Relaxed point defects in CuBS2 (Pna21)

Each is one defect in a periodic cell, named by the atoms that it adds and removes. Nearby atoms may have rearranged, and its site needn't be the most stable one. Unless it was free, the lattice is the bulk crystal's, which may come from another functional.

One interstitial H atom (B16Cu16HS32, charge +1), loosely relaxed in r2SCAN+rVV10:
65
Lattice="-5.7336 -6.9422 5.6227 5.7336 -6.9422 5.6227 -5.7336 6.9422 5.6227" pbc="T T T"
S 0.625 -2.444 2.284
S -2.237 -1.004 2.272
B -0.37 -0.87 2.823
S -3.116 -2.787 4.746
S -0.33 -0.689 4.784
S -3.502 -5.928 5.082
S 2.189 -5.933 5.081
S -0.642 -4.496 5.095
S -3.528 1.036 5.089
B 0.331 -6.071 5.634
B -2.498 -4.36 5.643
B 3.107 -4.35 5.648
B -5.405 0.933 5.628
B -2.52 2.605 5.623
B -5.332 -6.132 5.66
Cu 0.483 -2.583 5.676
Cu -2.395 -0.857 5.682
Cu -5.251 4.36 5.695
Cu -4.822 -2.037 5.807
S -5.412 -6.235 7.599
S 0.302 -6.23 7.59
S -2.561 -4.167 7.597
S 3.172 -4.169 7.587
S -5.44 0.729 7.6
S -2.567 2.774 7.588
S 0.628 -9.381 7.923
S -2.246 -7.954 7.9
S -5.1 -2.434 7.925
S 0.631 -2.447 7.892
S -7.976 -1.013 7.902
S -2.229 -1.014 7.908
B -3.24 -9.533 8.435
B 2.512 -9.529 8.414
B -0.377 -7.799 8.431
B -0.358 -0.871 8.432
Cu -3.354 -6.057 8.501
Cu 2.36 -6.061 8.495
Cu -6.232 -4.342 8.481
Cu -0.502 -4.337 8.491
B -3.218 -2.592 8.463
B -6.119 -0.845 8.456
Cu -3.373 0.88 8.482
Cu -6.243 2.611 8.502
S -3.184 -9.702 10.404
S -0.376 -7.569 10.392
S -8.935 -2.765 10.401
S -3.206 -2.758 10.414
S -6.075 -0.702 10.411
S -0.327 -0.706 10.407
S -0.72 -11.557 10.65
S -3.518 -5.912 10.709
S -6.384 -4.477 10.705
S -0.657 -4.448 10.708
B -5.384 -6.051 11.248
H -0.162 -10.501 11.308
Cu -2.409 -7.81 11.317
B -2.522 -4.332 11.251
Cu -5.265 -2.587 11.321
Cu -8.124 -0.886 11.312
Cu -2.388 -0.871 11.304
S -5.426 -6.232 13.211
S -2.562 -4.167 13.205
B -3.241 -9.529 14.064
Cu -3.369 -6.054 14.109
Cu -6.223 -4.321 14.091

One interstitial H atom (B16Cu16HS32, charge -1), relaxed in r2SCAN+rVV10:
65
Lattice="-5.7336 -6.9422 5.6227 5.7336 -6.9422 5.6227 -5.7336 6.9422 5.6227" pbc="T T T"
S 0.714 -2.451 2.258
B 0.517 -0.758 3.084
S -3.234 -2.792 4.73
S -0.385 -0.663 4.781
S 2.196 -5.92 5.047
S -0.661 -4.47 5.044
S -3.541 1.016 5.033
S -3.517 -5.939 5.051
B -5.376 -6.089 5.615
B 0.329 -6.053 5.587
B 3.204 -4.36 5.611
B -2.542 -4.34 5.581
Cu -5.268 -2.587 5.642
Cu 0.482 -2.564 5.64
Cu -2.445 -0.896 5.624
B -5.402 0.884 5.583
B -2.522 2.569 5.586
Cu -5.262 4.367 5.67
S -5.546 -6.193 7.531
S 0.257 -6.239 7.536
S -2.57 -4.151 7.542
S -2.546 2.688 7.542
S 3.142 -4.192 7.572
S -5.461 0.717 7.55
S -2.204 -8.014 7.817
S 0.535 -9.457 7.863
S 3.366 -8.027 7.876
S 0.617 -2.458 7.865
S -5.122 -2.439 7.858
S -7.984 -1.033 7.856
S -2.249 -1.025 7.851
B 2.397 -9.509 8.34
B -3.186 -9.627 8.365
B -0.379 -7.845 8.367
Cu 2.33 -6.115 8.435
Cu -3.335 -6.024 8.439
B -3.253 -2.595 8.4
B -6.116 -0.867 8.397
B -0.382 -0.885 8.424
Cu -6.256 2.638 8.445
Cu -6.252 -4.309 8.486
Cu -0.522 -4.345 8.465
Cu -3.399 0.842 8.462
H -4.136 -7.605 9.179
S -0.334 -7.638 10.347
S -3.18 -9.735 10.359
S -8.939 -2.787 10.37
S -3.208 -2.763 10.361
S -6.067 -0.693 10.353
S -0.366 -0.71 10.379
S -0.652 -11.446 10.705
S -3.508 -5.894 10.713
S -6.384 -4.504 10.691
S -0.661 -4.475 10.682
B -2.533 -4.329 11.24
Cu -8.12 -0.893 11.24
Cu -2.383 -7.826 11.258
B -5.375 -6.087 11.275
Cu -5.271 -2.591 11.259
Cu -2.454 -0.884 11.309
S -5.415 -6.251 13.219
S -2.59 -4.166 13.182
B -3.251 -9.554 14.031
Cu -3.351 -6.069 14.08
Cu -6.258 -4.402 14.122
